Relaxed surfaces of Zn2Ti3O8 (P4332)

Miller indices refer to the conventional cell with roughly a = 8.4 Å. A slab's termination, or an adsorbate's site, needn't be the most stable one. Unless it was free, the lattice is the bulk crystal's, which may come from another functional.

A (110) slab (64 O, 24 Ti and 16 Zn atoms), relaxed in r2SCAN:
104
Lattice="8.3751 0 0 0 11.8442 0 0 0 26.5442" pbc="T T F"
O 7.174 2.958 7.508
O 7.375 5.935 7.485
O 7.206 8.864 7.484
O 7.405 11.841 7.507
Ti 7.29 1.477 8.516
Ti 7.325 4.463 8.533
Ti 7.254 10.337 8.533
Ti 7.29 7.4 8.554
O 5.353 1.352 8.891
O 0.851 1.604 8.892
O 0.844 4.303 8.896
O 5.36 10.496 8.897
O 5.379 4.504 8.964
O 5.332 7.325 8.959
O 0.873 7.474 8.961
O 0.824 10.296 8.964
Zn 1.777 0.026 9.277
Zn 4.426 2.93 9.277
Zn 1.78 5.877 9.279
Zn 4.424 8.922 9.281
O 7.189 5.902 10.088
O 7.39 8.897 10.088
O 7.177 0.005 10.204
O 7.401 2.951 10.205
Ti 5.192 5.918 10.207
Ti 1.012 8.882 10.208
Ti 5.289 0.044 10.271
Ti 0.914 2.913 10.273
O 3.304 5.741 10.344
O 2.899 9.061 10.345
O 3.25 0.004 10.455
O 2.954 2.955 10.455
O 5.024 1.448 11.587
O 1.18 1.51 11.588
O 1.168 4.463 11.602
O 5.035 10.34 11.603
Zn 8.251 5.93 11.724
Zn 6.328 8.874 11.724
Zn 6.215 2.985 11.789
O 5.08 4.603 11.782
O 5.351 7.189 11.799
O 0.852 7.614 11.801
O 1.123 10.2 11.782
Zn 8.363 11.817 11.789
Ti 3.103 1.479 11.95
Ti 2.998 4.52 11.879
Ti 3.205 10.282 11.879
O 2.996 0 13.071
O 3.208 2.959 13.07
O 3.243 5.741 13.238
O 2.96 9.063 13.239
O 7.147 5.742 13.305
Ti 5.195 6.085 13.271
Ti 1.007 8.72 13.273
O 7.431 9.064 13.306
O 7.396 0.002 13.474
O 7.184 2.961 13.474
Ti 7.29 1.482 14.594
Ti 7.393 4.523 14.665
O 5.04 7.191 14.743
O 1.164 7.616 14.745
Ti 7.185 10.285 14.665
Zn 4.176 2.988 14.755
O 5.311 4.606 14.763
Zn 2.14 5.932 14.82
Zn 4.064 8.875 14.821
O 0.893 10.202 14.762
Zn 2.028 11.82 14.755
O 0.848 4.466 14.941
O 5.355 10.343 14.942
O 0.836 1.513 14.957
O 5.368 1.451 14.956
O 7.141 0.006 16.089
O 7.438 2.957 16.089
O 7.087 5.744 16.199
O 7.492 9.065 16.2
O 3.214 0.01 16.34
Ti 5.102 0.048 16.271
Ti 1.102 2.917 16.273
O 2.99 2.956 16.34
Ti 5.199 5.923 16.336
Ti 1.005 8.887 16.338
O 3.202 5.908 16.456
O 3.002 8.903 16.456
Zn 0.239 0.031 17.267
Zn 5.964 2.936 17.267
Zn 0.237 5.884 17.263
Zn 5.968 8.929 17.265
O 1.172 4.309 17.647
O 5.012 4.51 17.58
O 5.06 7.331 17.583
O 1.144 7.48 17.585
O 1.192 10.301 17.58
O 5.032 10.503 17.648
O 5.039 1.357 17.653
O 1.165 1.609 17.654
Ti 3.103 1.484 18.028
Ti 3.066 4.468 18.011
Ti 3.103 7.405 17.99
Ti 3.138 10.342 18.011
O 2.987 0.003 19.037
O 3.217 2.965 19.037
O 3.018 5.941 19.06
O 3.187 8.87 19.059

A (110) slab (64 O, 24 Ti and 16 Zn atoms), relaxed in r2SCAN with the first 40 atoms held:
104
Lattice="8.3751 0 0 0 11.8442 0 0 0 26.3615" pbc="T T F"
O 1.182 1.5 11.617
O 5.099 1.461 11.617
O 1.197 4.433 11.628
O 5.084 10.372 11.628
Zn 8.321 5.922 11.734
Zn 6.336 8.883 11.734
Zn 6.227 3.038 11.811
O 5.095 4.639 11.811
O 5.358 7.201 11.821
O 0.924 7.604 11.821
O 1.186 10.167 11.811
Zn 0.055 11.767 11.811
Ti 3.039 4.514 11.883
Ti 3.242 10.292 11.883
Ti 3.141 1.481 11.955
O 3.017 0.011 13.089
O 3.264 2.95 13.089
O 3.276 5.729 13.272
O 7.193 5.729 13.31
Ti 5.234 6.066 13.291
Ti 1.047 8.739 13.291
O 3.005 9.077 13.272
O 7.463 9.077 13.31
O 7.451 0.011 13.493
O 7.205 2.95 13.493
Ti 7.328 1.481 14.628
Ti 7.43 4.514 14.7
Ti 7.226 10.292 14.7
Zn 4.242 3.038 14.772
O 5.374 4.639 14.772
Zn 2.148 5.922 14.849
O 5.111 7.201 14.761
O 1.17 7.604 14.761
Zn 4.133 8.883 14.849
O 0.908 10.167 14.772
Zn 2.039 11.767 14.772
O 0.912 1.5 14.965
O 5.37 1.461 14.965
O 0.897 4.433 14.954
O 5.385 10.372 14.954
O 2.918 3.191 7.223
O 7.761 3.216 7.228
O 3.364 11.614 7.223
O 6.895 11.59 7.228
Ti 5.05 0.051 7.608
Ti 1.232 2.911 7.608
O 7.403 5.917 7.568
O 7.253 8.888 7.568
Ti 7.252 4.353 8.533
Ti 7.405 10.452 8.533
Ti 7.328 7.403 8.585
Zn 4.038 3.028 8.804
Zn 2.244 11.777 8.804
O 5.062 1.316 8.887
O 1.219 1.645 8.887
O 0.969 4.273 8.887
O 5.313 10.532 8.887
O 5.403 4.418 8.969
O 5.362 7.313 8.987
O 0.92 7.493 8.987
O 0.878 10.387 8.969
Zn 1.843 5.926 9.295
Zn 4.438 8.879 9.295
O 7.215 5.89 10.126
O 7.441 8.916 10.126
Ti 5.262 5.885 10.231
Ti 1.019 8.921 10.231
O 7.476 3.119 10.291
O 3.351 5.718 10.344
O 2.931 9.087 10.344
O 7.18 11.686 10.291
Ti 5.394 0.091 10.47
Ti 0.887 2.87 10.47
O 3.009 2.969 10.532
O 3.272 11.836 10.532
O 7.473 2.982 16.081
O 7.183 11.824 16.081
O 3.033 3.123 16.331
O 7.166 5.795 16.252
Ti 5.346 5.987 16.337
Ti 0.935 8.818 16.337
O 7.491 9.011 16.252
O 3.249 11.683 16.331
Ti 5.138 0.206 16.407
Ti 1.143 2.755 16.407
O 3.237 5.958 16.46
O 3.044 8.847 16.46
Zn 0.233 0.037 17.331
Zn 6.048 2.924 17.331
Zn 0.312 5.819 17.329
Zn 5.97 8.986 17.329
O 5.069 4.512 17.567
O 5.094 7.349 17.61
O 1.187 7.456 17.61
O 1.212 10.294 17.567
O 1.259 4.283 17.746
Ti 3.119 4.551 17.664
Ti 3.162 10.254 17.664
O 5.023 10.522 17.746
O 5.337 1.298 17.771
O 0.944 1.663 17.771
Ti 3.141 7.403 18.1
O 3.104 5.862 19.018
O 3.177 8.943 19.018

A (100) slab (64 O, 24 Ti and 16 Zn atoms), relaxed in r2SCAN:
104
Lattice="8.3751 0 0 0 8.3751 0 0 0 31.5594" pbc="T T F"
O 1.541 7.157 7.719
Zn 8.184 7.753 8.045
O 1.085 3.426 8.224
O 4.985 7.478 8.211
O 7.691 5.878 8.273
Ti 1.03 5.127 8.547
O 7.142 0.822 8.592
O 3.26 0.911 8.584
Ti 5.168 1.079 8.648
O 5.203 2.883 8.636
Ti 3.156 7.361 8.601
O 2.987 5.412 8.712
Zn 2.094 2.266 9.349
Zn 6.153 6.276 9.316
O 1.153 5.123 10.425
O 5.103 5.124 10.435
O 5.319 1.126 10.468
Ti 7.492 1.094 10.486
Ti 5.297 3.305 10.454
O 3.195 7.214 10.482
O 0.925 1.184 10.619
Ti 3.08 5.294 10.632
O 7.164 2.985 10.655
O 3.272 3.288 10.657
O 7.193 7.47 10.677
Zn 4.196 0.015 11.649
Zn 0.029 4.118 11.649
O 7.468 0.922 12.469
O 5.075 3.011 12.484
O 3.005 5.086 12.512
Ti 7.327 7.205 12.49
O 2.981 1.187 12.551
Ti 1.159 0.956 12.656
Ti 3.262 3.163 12.744
O 0.906 7.486 12.748
O 1.175 2.994 12.775
O 7.443 5.377 12.776
O 5.385 7.432 12.802
Zn 6.325 2.055 13.618
Zn 2.036 6.237 13.735
O 0.918 1.192 14.589
O 3.004 3.252 14.587
O 7.465 3.291 14.608
O 7.198 7.181 14.593
Ti 5.153 7.324 14.648
Ti 7.229 5.137 14.74
Ti 1.047 3.042 14.832
O 5.371 0.913 14.884
O 0.914 5.091 14.868
O 5.39 5.366 14.872
O 3.303 7.206 14.862
Zn 8.31 8.32 15.724
Zn 4.123 4.243 15.836
Ti 5.235 1.146 16.728
O 1.183 3.275 16.676
O 7.491 5.356 16.697
O 1.202 7.197 16.688
O 5.102 7.471 16.691
Ti 3.041 7.425 16.82
Ti 0.966 5.239 16.912
O 3.278 0.897 16.952
O 7.192 0.936 16.973
O 5.105 2.996 16.97
O 3.01 5.382 16.967
Zn 6.224 6.325 17.824
Zn 2.137 2.132 17.941
Ti 7.449 1.025 18.815
O 5.363 1.194 18.785
O 1.197 5.131 18.757
O 5.094 5.076 18.812
O 3.256 7.186 18.784
Ti 5.346 3.232 18.903
O 7.168 3 19.008
O 7.193 7.477 19.047
O 0.888 1.176 19.075
O 3.28 3.266 19.09
Ti 3.139 5.358 19.069
Zn 4.217 0.069 19.91
Zn 0.008 4.173 19.91
O 7.46 0.9 20.902
O 2.977 1.203 20.904
O 5.112 3.004 20.94
O 3.006 5.092 20.883
Ti 7.267 7.269 20.927
Ti 1.11 0.883 21.105
O 1.132 3.061 21.091
Ti 3.305 3.094 21.073
O 7.383 5.349 21.077
O 0.915 7.438 21.124
O 5.341 7.44 21.134
Zn 6.282 1.922 22.21
Zn 1.965 6.287 22.244
O 7.174 7.151 22.847
O 1.016 1.304 22.924
Ti 0.98 3.108 22.911
O 7.448 3.276 22.975
O 2.954 3.365 22.967
Ti 7.344 5.202 22.958
Ti 5.217 7.435 23.012
O 5.273 0.761 23.335
O 0.797 5.084 23.348
O 3.503 6.685 23.287
Zn 3.997 4.809 23.514
O 5.729 5.405 23.841
